Relaxed structures from a DFT study of the aqueous oxidation of the Ge-Ge bond of GeH2(GeH3)-GeH3 (a cluster model of germanium) by peracetic acid; 3 further explicit waters, one-step oxidation

They can include metastable forms and fragments. Learned potentials proposed many of the starting structures.

The reactants' complex (2 C, 3 Ge, 18 H and 6 O atoms, singlet), relaxed in B3LYP-D4 in a continuum of water:
29
pbc="F F F"
Ge -0.839 -3.449 0.607
Ge -0.505 -1.254 1.614
Ge 1.851 -0.639 1.64
O -1.253 2.072 -1.843
O -1.516 2.326 -0.461
C -0.396 2.475 0.279
C -0.739 2.8 1.7
O 0.727 2.368 -0.169
O 1.832 1.189 -2.443
O -1.744 -0.486 -2.042
O 0.811 -1.337 -2.243
H 0.07 -3.643 -0.623
H -2.303 -3.642 0.156
H -0.499 -4.558 1.625
H -1.032 -1.289 3.068
H -1.337 -0.199 0.86
H 2.656 -1.713 2.404
H 2.08 0.717 2.339
H 2.415 -0.553 0.208
H -0.828 -0.874 -2.091
H -1.816 2.736 1.89
H -0.383 3.821 1.912
H -0.193 2.103 2.352
H 2.778 1.253 -2.243
H 1.086 -1.7 -1.387
H 1.385 1.649 -1.699
H -2.1 -0.796 -1.194
H 1.255 -0.454 -2.303
H -1.466 1.079 -1.913

The products' complex (2 C, 3 Ge, 18 H and 6 O atoms, singlet), relaxed in B3LYP-D4 in a continuum of water:
29
pbc="F F F"
Ge 3.666 0.532 -1.258
Ge 3.043 -0.384 0.907
Ge 0.193 -1.193 2.24
O 1.21 -0.511 0.881
O -2.44 1.067 0.749
C -3.052 0.073 0.139
C -4.385 -0.275 0.74
O -2.572 -0.526 -0.823
O 0.228 1.245 -2.743
O -0.075 1.747 -0.018
O 0.044 -1.214 -1.538
H 5.203 0.601 -1.351
H 3.087 1.949 -1.419
H 3.131 -0.369 -2.384
H 3.394 0.523 2.106
H 3.561 -1.814 1.169
H 1.056 -2.245 2.957
H -1.035 -1.799 1.553
H -0.166 -0.016 3.161
H -0.882 -1.001 -1.289
H -4.976 0.636 0.913
H -4.931 -0.971 0.093
H -4.21 -0.748 1.72
H 0.252 0.303 -2.44
H 1.133 1.441 -3.03
H 0.464 0.987 0.312
H 0.03 1.706 -0.998
H -1.516 1.288 0.361
H 0.545 -1.032 -0.71

A reactant or product on its own (3 Ge, 8 H and 1 O atoms, singlet), relaxed in B3LYP-D4 in a continuum of water:
12
pbc="F F F"
Ge 1.684 1.194 -0.86
O -0.031 0.83 -1.317
Ge -1.368 0.352 -0.177
Ge -0.711 -1.654 1.048
H 2.299 -0.077 -0.245
H 2.361 1.582 -2.183
H 1.679 2.355 0.153
H -1.628 1.561 0.751
H -2.573 0.133 -1.113
H 0.397 -1.328 2.068
H -0.185 -2.72 0.067
H -1.925 -2.23 1.806
